Relaxed structures from a DFT study of the reaction Ru(cymene)(chd)* → Ru(cyclo[CH2CHCHCHCHCH])(cymene)* + H* on Ru(0001) precovered with 5.0 H per nm²

They can include metastable forms and reference structures, such as a clean host or a free molecule. Learned potentials proposed many of the starting structures, and made any amorphous part.

A slab (H8Ru100), relaxed in rev-vdW-DF2 with the first 50 atoms held:
108
Lattice="13.5531 0 0 -6.7765 11.7373 0 0 0 27.5" pbc="T T F"
Ru 0 1.565 6
Ru 2.711 1.565 6
Ru 5.421 1.565 6
Ru 8.132 1.565 6
Ru 10.842 1.565 6
Ru -1.355 3.912 6
Ru 1.355 3.912 6
Ru 4.066 3.912 6
Ru 6.777 3.912 6
Ru 9.487 3.912 6
Ru -2.711 6.26 6
Ru 0 6.26 6
Ru 2.711 6.26 6
Ru 5.421 6.26 6
Ru 8.132 6.26 6
Ru -4.066 8.607 6
Ru -1.355 8.607 6
Ru 1.355 8.607 6
Ru 4.066 8.607 6
Ru 6.776 8.607 6
Ru -5.421 10.955 6
Ru -2.711 10.955 6
Ru 0 10.955 6
Ru 2.711 10.955 6
Ru 5.421 10.955 6
Ru 1.355 0.782 8.138
Ru 4.066 0.782 8.138
Ru 6.777 0.782 8.138
Ru 9.487 0.782 8.138
Ru 12.198 0.782 8.138
Ru 0 3.13 8.138
Ru 2.711 3.13 8.138
Ru 5.421 3.13 8.138
Ru 8.132 3.13 8.138
Ru 10.843 3.13 8.138
Ru -1.355 5.477 8.138
Ru 1.355 5.477 8.138
Ru 4.066 5.477 8.138
Ru 6.777 5.477 8.138
Ru 9.487 5.477 8.138
Ru -2.711 7.825 8.138
Ru 0 7.825 8.138
Ru 2.711 7.825 8.138
Ru 5.421 7.825 8.138
Ru 8.132 7.825 8.138
Ru -4.066 10.172 8.138
Ru -1.355 10.172 8.138
Ru 1.355 10.172 8.138
Ru 4.066 10.172 8.138
Ru 6.777 10.172 8.138
Ru 0 1.57 10.264
Ru 2.711 1.561 10.256
Ru 5.427 1.565 10.268
Ru 8.132 1.571 10.256
Ru 10.836 1.566 10.268
Ru -1.355 3.912 10.269
Ru 1.355 3.909 10.27
Ru 4.066 3.912 10.275
Ru 6.779 3.905 10.263
Ru 9.486 3.913 10.273
Ru -2.71 6.263 10.271
Ru -0.001 6.264 10.271
Ru 2.712 6.261 10.277
Ru 5.426 6.264 10.27
Ru 8.134 6.254 10.268
Ru -4.062 8.606 10.267
Ru -1.361 8.605 10.257
Ru 1.356 8.605 10.273
Ru 4.065 8.606 10.252
Ru 6.774 8.604 10.277
Ru -5.421 10.954 10.283
Ru -2.707 10.955 10.276
Ru 0 10.955 10.273
Ru 2.713 10.956 10.274
Ru 5.421 10.954 10.276
Ru 6.798 0.785 12.349
Ru 9.467 0.787 12.347
Ru -0.017 3.142 12.336
Ru 5.428 3.139 12.333
Ru 8.133 3.134 12.331
Ru 10.847 3.142 12.331
Ru -1.363 5.468 12.333
Ru 6.777 5.454 12.348
Ru 9.504 5.471 12.334
Ru -2.699 7.817 12.334
Ru -0.011 7.839 12.35
Ru 1.36 10.17 12.336
Ru 1.354 0.819 12.372
Ru 4.07 0.798 12.37
Ru 12.197 0.799 12.371
Ru 2.714 3.124 12.351
Ru 1.342 5.468 12.373
Ru 4.088 5.468 12.352
Ru 2.719 7.846 12.353
Ru 5.388 7.829 12.353
Ru 8.145 7.812 12.373
Ru -4.045 10.149 12.377
Ru -1.336 10.144 12.354
Ru 4.053 10.149 12.352
Ru 6.762 10.159 12.376
H -0.015 0.042 13.422
H 2.728 0.04 13.417
H 5.443 0.013 13.412
H 10.82 0.018 13.411
H 2.711 4.668 13.425
H 6.774 7.013 13.408
H 1.329 7.051 13.417
H -5.392 9.347 13.434
